Relaxed surfaces of FeNbScAl3 (R3m)

Miller indices refer to the conventional cell with roughly a = 5.2 Å, c = 12.4 Å. A slab's termination, or an adsorbate's site, needn't be the most stable one. Unless it was free, the lattice is the bulk crystal's, which may come from another functional.

A (10-11) slab (9 Al, 3 Fe, 3 Nb and 3 Sc atoms, net moment 10.9 μB), relaxed in r2SCAN with the first 6 atoms held:
18
Lattice="5.0873 0 0 -2.4062 4.4823 0 0 0 26.0409" pbc="T T F"
Fe 2.68 1.44 11.695
Al 0.139 1.452 11.703
Al 1.468 3.673 11.703
Nb -1.004 3.644 13.275
Al 1.468 2.165 13.807
Sc 3.991 0.656 14.346
Al -1.146 2.222 7.445
Al 0.181 4.441 7.445
Fe -2.331 4.437 7.687
Nb 1.431 2.187 8.778
Al 3.835 0.749 9.584
Sc -1.085 3.692 10.098
Fe 0.286 2.872 15.924
Al 1.482 0.613 15.963
Al 2.842 2.887 15.963
Nb 4.036 0.629 17.435
Al -0.96 3.617 18.187
Sc 1.51 2.14 18.444

A (02-21) slab (15 Al, 5 Fe, 5 Nb and 5 Sc atoms, net moment 14.7 μB), relaxed in r2SCAN with the first 11 atoms held:
30
Lattice="5.223 0 0 -2.6115 8.332 0 0 0 25.1862" pbc="T T F"
Al 2.611 1.474 10.801
Al -1.318 5.644 10.781
Al 1.318 5.644 10.781
Sc 0 2.976 11.063
Fe 0 7.515 11.899
Nb 2.611 3.682 12.726
Al 1.318 1.069 13.005
Al 3.905 1.069 13.005
Al 0 5.231 13.025
Sc 2.611 6.733 13.288
Fe 0 2.94 14.123
Fe 2.611 8.232 8.055
Al 2.611 5.838 8.413
Al 1.279 1.949 8.524
Al 3.944 1.949 8.524
Nb 0 4.44 8.581
Sc 0 7.536 8.858
Fe 2.611 3.741 9.691
Nb 2.611 8.226 10.467
Nb 0 7.458 14.949
Al -1.31 4.84 15.234
Al 1.31 4.84 15.234
Al 0 0.626 15.26
Sc 2.611 2.176 15.476
Fe 2.611 6.692 16.427
Nb 0 2.96 16.927
Al 1.313 0.324 17.49
Al 3.91 0.324 17.49
Al 2.611 4.252 17.548
Sc 0 5.944 17.645

A (11-23) slab (15 Al, 5 Fe, 5 Nb and 5 Sc atoms, net moment 11.6 μB), relaxed in r2SCAN with the first 11 atoms held:
30
Lattice="5.0873 0 0 -2.4062 8.64 0 0 0 25.0631" pbc="T T F"
Al 1.468 3.498 10.743
Fe 0.274 7.808 10.75
Al 2.82 7.815 10.763
Nb -1.004 5.048 11.006
Al 1.468 1.109 11.854
Sc 1.584 5.823 12.674
Al -0.938 7.402 12.945
Fe 0.274 3.072 12.952
Al 2.82 3.079 12.965
Nb 4.083 0.312 13.209
Al -0.938 5.013 14.057
Al 3.784 1.987 7.605
Sc -1.033 6.675 8.375
Al 0.229 3.819 8.485
Al 1.489 8.309 8.527
Fe 2.813 3.908 8.746
Nb 1.474 1.187 8.896
Al 1.486 5.859 9.648
Sc 4.036 1.91 10.555
Sc 1.56 1.083 14.882
Al 4.192 2.649 15.124
Al 0.494 6.948 15.129
Fe 3.024 7.05 15.277
Nb 1.638 4.183 15.477
Al 4.02 0.288 16.364
Sc -0.905 4.996 17.048
Fe 2.774 2.422 17.097
Nb -0.982 8.013 17.302
Al 0.349 2.29 17.443
Al 1.642 6.464 17.436

A (11-20) slab (12 Al, 4 Fe, 4 Nb and 4 Sc atoms, net moment 14.8 μB), relaxed in r2SCAN:
24
Lattice="5.0873 0 0 -0.275 7.2859 0 0 0 25.3222" pbc="T T F"
Al 3.514 5.557 7.559
Al -0.112 3.687 8.716
Sc 3.781 0.871 8.793
Fe 2.418 3.698 8.941
Nb 1.053 6.23 8.879
Al 1.194 1.766 9.932
Al 3.67 5.452 10.125
Fe 0.003 0.022 11.346
Nb 3.668 2.686 11.282
Al 2.542 0.019 11.373
Sc 1.097 4.571 11.387
Al 1.213 1.853 12.586
Al 3.62 5.496 12.736
Sc 3.779 0.928 13.935
Al 4.948 3.662 13.95
Fe 2.409 3.665 13.977
Nb 0.987 6.329 14.04
Al 1.264 1.809 15.197
Al 3.601 5.409 15.39
Fe 0.012 0.055 16.381
Nb 3.734 2.587 16.444
Sc 1.1 4.514 16.529
Al 2.569 0.045 16.606
Al 1.108 1.914 17.764
